Relaxed surfaces of BaLaPt2Si6 (Amm2)

Miller indices refer to the conventional cell with roughly a = 6.2 Å, b = 6.2 Å, c = 9.9 Å. A slab's termination, or an adsorbate's site, needn't be the most stable one. Unless it was free, the lattice is the bulk crystal's, which may come from another functional.

A (100) slab with Ba2LaPtSi9 beyond the crystal's formula (Ba3La2Pt3Si15), relaxed in r2SCAN:
23
Lattice="5.8227 0 0 -2.5119 5.253 0 0 0 28.225" pbc="T T F"
Ba 5.781 0.027 7.639
Si 2.567 2.052 7.975
Si 0.479 3.368 8.064
Si 2.812 0.074 9.477
Si 4.457 2.684 9.477
Si -1.657 4.714 10.918
Pt 4.586 0.779 10.957
La 1.681 2.61 11.092
Si 2.84 0.028 12.523
Si 4.51 2.679 12.523
Ba 5.804 0.012 14.112
Si 2.556 2.059 14.112
Pt 0.422 3.404 14.112
Si 2.84 0.028 15.702
Si 4.51 2.679 15.702
La 1.681 2.61 17.133
Pt 4.586 0.779 17.268
Si -1.657 4.714 17.307
Si 2.812 0.074 18.748
Si 4.457 2.684 18.748
Si 0.479 3.368 20.161
Si 2.567 2.052 20.25
Ba 5.781 0.027 20.586

A (100) slab with Ba2Si4 beyond the crystal's formula (Ba6La4Pt8Si28), relaxed in r2SCAN:
46
Lattice="5.8227 0 0 -0.7989 10.506 0 0 0 28.225" pbc="T T F"
Ba 2.545 5.263 7.635
Ba 0.094 0.059 7.671
Si -0.168 7.285 7.944
Si 3.288 2.002 8.057
Si 5.348 3.368 8.082
Pt 1.838 8.506 8.366
Si -0.372 5.363 9.433
Si 3.872 7.963 9.437
Si 3.101 0.028 9.495
Si 1.367 2.676 9.494
Si 1.626 4.729 10.903
Si 4.256 9.996 10.93
Pt 1.308 0.787 10.977
Pt 3.718 6.05 10.966
La 4.174 2.635 11.087
La 0.802 7.851 11.092
Si 3.043 0.015 12.512
Si 1.342 2.701 12.518
Si -0.352 5.292 12.526
Si 3.807 7.945 12.522
Ba 0.067 0.034 14.112
Si 3.307 2.064 14.112
Pt 5.425 3.418 14.112
Ba 2.528 5.276 14.112
Si -0.051 7.334 14.112
Pt 2.102 8.666 14.112
Si 3.043 0.015 15.713
Si 1.342 2.701 15.707
Si -0.352 5.292 15.699
Si 3.807 7.945 15.703
La 4.174 2.635 17.138
La 0.802 7.851 17.133
Pt 1.308 0.787 17.248
Si 1.626 4.729 17.322
Pt 3.718 6.05 17.259
Si 4.256 9.996 17.295
Si 3.101 0.028 18.73
Si 1.367 2.676 18.731
Si -0.372 5.363 18.792
Si 3.872 7.963 18.788
Pt 1.838 8.506 19.859
Si 5.348 3.368 20.143
Si 3.288 2.002 20.168
Si -0.168 7.285 20.281
Ba 0.094 0.059 20.554
Ba 2.545 5.263 20.59

A (100) slab with BaPtSi beyond the crystal's formula (Ba3La2Pt5Si13), relaxed in r2SCAN:
23
Lattice="5.8227 0 0 -2.5119 5.253 0 0 0 28.225" pbc="T T F"
Ba 5.792 0.02 7.656
Si 2.603 2.03 7.98
Pt 0.625 3.276 8.348
Si 2.815 0.099 9.437
Si 4.436 2.671 9.437
Si -1.708 4.747 10.915
Pt 4.552 0.801 10.98
La 1.681 2.61 11.085
Si 2.807 0.01 12.507
Si 4.513 2.717 12.507
Ba 5.761 0.039 14.112
Si 2.52 2.082 14.112
Pt 0.397 3.419 14.112
Si 2.807 0.01 15.718
Si 4.513 2.717 15.718
La 1.681 2.61 17.14
Pt 4.552 0.801 17.245
Si -1.708 4.747 17.31
Si 2.815 0.099 18.788
Si 4.436 2.671 18.788
Pt 0.625 3.276 19.877
Si 2.603 2.03 20.245
Ba 5.792 0.02 20.569

A (100) slab with Ba2 beyond the crystal's formula (Ba6La4Pt8Si24), relaxed in r2SCAN:
42
Lattice="5.8227 0 0 -0.7989 10.506 0 0 0 28.225" pbc="T T F"
Ba 2.671 5.289 7.804
Ba 0.04 0.009 7.85
Si -0.103 7.14 8.036
Pt 1.829 8.485 8.33
Si 1.107 2.91 9.525
Si 3.868 7.936 9.451
Si -0.237 5.151 9.581
Si 2.237 10.458 9.559
Pt 1.242 0.851 10.974
Si 1.72 4.76 10.999
Pt 3.797 6.043 11.001
Si 4.216 9.982 10.956
La 4.083 2.609 11.092
La 0.812 7.833 11.13
Si 2.989 0.032 12.495
Si 1.297 2.722 12.529
Si -0.298 5.277 12.538
Si 3.827 7.967 12.522
Ba 0.038 0.039 14.112
Si 3.267 2.103 14.112
Pt 5.394 3.419 14.112
Ba 2.551 5.304 14.112
Si -0.013 7.346 14.112
Pt 2.119 8.698 14.112
Si 2.989 0.032 15.73
Si 1.297 2.722 15.696
Si -0.298 5.277 15.687
Si 3.827 7.967 15.703
La 4.083 2.609 17.133
La 0.812 7.833 17.095
Si 1.72 4.76 17.226
Pt 3.797 6.043 17.224
Pt 1.242 0.851 17.251
Si 4.216 9.982 17.269
Si -0.237 5.151 18.644
Si 1.107 2.91 18.7
Si 2.237 10.458 18.666
Si 3.868 7.936 18.774
Pt 1.829 8.485 19.895
Si -0.103 7.14 20.189
Ba 0.04 0.009 20.375
Ba 2.671 5.289 20.421

A (100) slab with Ba2Si2 beyond the crystal's formula (Ba6La4Pt8Si26), relaxed in r2SCAN:
44
Lattice="5.8227 0 0 -0.7989 10.506 0 0 0 28.225" pbc="T T F"
Ba 5.772 0.102 7.737
Ba 2.679 5.237 7.727
Si 3.018 2.025 7.994
Si -0.075 7.218 7.994
Pt 1.872 8.505 8.344
Si 2.916 0.104 9.407
Si 3.896 7.909 9.428
Si 1.319 2.699 9.52
Si -0.247 5.31 9.515
Si 1.705 4.741 10.95
Si 4.181 9.979 10.93
Pt 1.244 0.797 11.025
La 4.174 2.609 11.035
Pt 3.787 6.032 10.986
La 0.834 7.878 11.086
Si 3.006 0.02 12.528
Si -0.286 5.264 12.518
Si 3.817 7.95 12.509
Si 1.352 2.69 12.561
Ba 0.04 0.015 14.112
Si 3.326 2.094 14.112
Pt 5.441 3.415 14.112
Ba 2.585 5.291 14.112
Si -0.014 7.312 14.112
Pt 2.11 8.667 14.112
Si 3.006 0.02 15.697
Si 1.352 2.69 15.664
Si -0.286 5.264 15.707
Si 3.817 7.95 15.716
La 0.834 7.878 17.139
Pt 1.244 0.797 17.2
La 4.174 2.609 17.19
Pt 3.787 6.032 17.239
Si 1.705 4.741 17.275
Si 4.181 9.979 17.295
Si 1.319 2.699 18.705
Si -0.247 5.31 18.71
Si 2.916 0.104 18.818
Si 3.896 7.909 18.797
Pt 1.872 8.505 19.881
Si 3.018 2.025 20.231
Si -0.075 7.218 20.231
Ba 5.772 0.102 20.488
Ba 2.679 5.237 20.498
